Relaxed structures: Pm-3m NbIr3(110) on I4/mmm Pt2Si(112)

1 cell of NbIr3(110) on 1 of Pt2Si(112), with [001] along [11-1]; the film is strained by +4.9% and +1.3% in the plane and −1.3% along its normal. The learned potential PET-MAD placed the film on the substrate, for up to three pairs of terminations. DFT then relaxed up to 6 Å on each side of the interface, with the rest of the substrate held and the rest of the film rigid, and the same atoms of each slab alone.

The interface (15 Ir, 5 Nb, 12 Pt and 6 Si atoms), relaxed in r2SCAN+rVV10:
38
Lattice="4.0764 0 0 0 5.569 0 0 0 38.4" pbc="T T F"
Si 2.414 2.789 7.302
Pt 0.376 1.43 7.415
Pt 0.377 4.143 7.418
Si 0.363 0.004 9.306
Pt 2.404 1.387 9.373
Pt 2.404 4.186 9.376
Pt 0.334 1.393 11.367
Si 2.37 2.785 11.36
Pt 0.334 4.177 11.366
Si 0.33 0 13.373
Pt 2.368 1.388 13.367
Pt 2.367 4.181 13.367
Pt 0.326 1.394 15.358
Si 2.364 2.785 15.394
Pt 0.326 4.176 15.359
Pt 2.362 1.4 17.349
Pt 2.363 4.17 17.35
Si 0.325 0.001 17.37
Ir 0.324 1.492 19.197
Ir 0.324 4.082 19.197
Nb 2.361 0.003 20.366
Ir 2.362 2.787 20.497
Ir 0.324 1.37 21.816
Ir 0.324 4.206 21.816
Nb 2.361 2.788 23.113
Ir 2.361 0.003 23.154
Ir 0.323 1.395 24.5
Ir 0.324 4.18 24.496
Nb 2.361 0.002 25.855
Ir 2.362 2.787 25.855
Ir 0.325 1.393 27.219
Ir 0.324 4.177 27.22
Ir 2.36 0 28.56
Nb 2.358 2.788 28.558
Ir 0.323 1.379 30.029
Ir 0.323 4.187 30.026
Nb 2.362 0.004 31.088
Ir 2.361 2.78 31.089

The strained slab of Pm-3m NbIr3(110) alone (15 Ir and 5 Nb atoms), relaxed in r2SCAN+rVV10:
20
Lattice="4.0764 0 0 0 5.569 0 0 0 25.6" pbc="T T F"
Ir 0.32 1.356 6.875
Ir 0.321 4.223 6.875
Nb 2.358 0.006 8.024
Ir 2.359 2.79 8.114
Ir 0.32 1.407 9.468
Ir 0.32 4.173 9.467
Ir 2.358 0.005 10.81
Nb 2.358 2.79 10.781
Ir 0.32 1.396 12.145
Ir 0.321 4.181 12.141
Nb 2.358 0.003 13.5
Ir 2.359 2.789 13.5
Ir 0.322 1.395 14.864
Ir 0.321 4.178 14.866
Ir 2.357 0.002 16.205
Nb 2.355 2.789 16.203
Ir 0.32 1.381 17.675
Ir 0.32 4.189 17.671
Nb 2.359 0.006 18.734
Ir 2.358 2.782 18.734

The interface (15 Ir, 5 Nb, 12 Pt and 6 Si atoms), relaxed in r2SCAN+rVV10:
38
Lattice="4.0764 0 0 0 5.569 0 0 0 38.4" pbc="T T F"
Si 2.414 2.789 7.221
Pt 0.376 1.43 7.334
Pt 0.377 4.143 7.337
Si 0.363 0.004 9.225
Pt 2.404 1.387 9.292
Pt 2.404 4.186 9.295
Pt 0.334 1.393 11.286
Si 2.37 2.785 11.278
Pt 0.334 4.177 11.285
Si 0.315 0 13.268
Pt 2.343 1.404 13.293
Pt 2.343 4.166 13.293
Pt 0.223 1.431 15.226
Pt 0.223 4.141 15.227
Si 2.267 2.786 15.659
Si 3.578 0.003 16.931
Pt 1.618 1.403 17.681
Pt 1.619 4.171 17.681
Ir 3.648 0.003 19.23
Nb 3.635 2.787 19.189
Ir 1.592 1.405 20.456
Ir 1.592 4.17 20.456
Ir 3.638 2.787 21.802
Nb 3.634 0.003 21.903
Ir 1.6 1.394 23.182
Ir 1.6 4.18 23.182
Ir 3.638 0.003 24.548
Nb 3.637 2.786 24.548
Ir 1.599 1.394 25.907
Ir 1.6 4.18 25.903
Nb 3.638 0.005 27.296
Ir 3.638 2.788 27.26
Ir 1.596 1.392 28.601
Ir 1.599 4.179 28.602
Ir 3.639 0.005 29.951
Nb 3.641 2.794 30.065
Ir 1.604 1.443 31.181
Ir 1.6 4.138 31.184

The strained slab of Pm-3m NbIr3(110) alone (15 Ir and 5 Nb atoms), relaxed in r2SCAN+rVV10:
20
Lattice="4.0764 0 0 0 5.569 0 0 0 25.6" pbc="T T F"
Ir 3.699 0.005 6.888
Nb 3.699 2.792 6.875
Ir 1.66 1.415 7.932
Ir 1.66 4.162 7.931
Nb 3.699 0.007 9.415
Ir 3.699 2.788 9.387
Ir 1.661 1.398 10.733
Ir 1.661 4.182 10.733
Ir 3.699 0.006 12.1
Nb 3.699 2.789 12.1
Ir 1.66 1.398 13.46
Ir 1.661 4.183 13.456
Nb 3.7 0.008 14.848
Ir 3.7 2.792 14.813
Ir 1.657 1.396 16.153
Ir 1.66 4.183 16.154
Ir 3.7 0.008 17.504
Nb 3.702 2.798 17.617
Ir 1.665 1.446 18.733
Ir 1.662 4.141 18.736
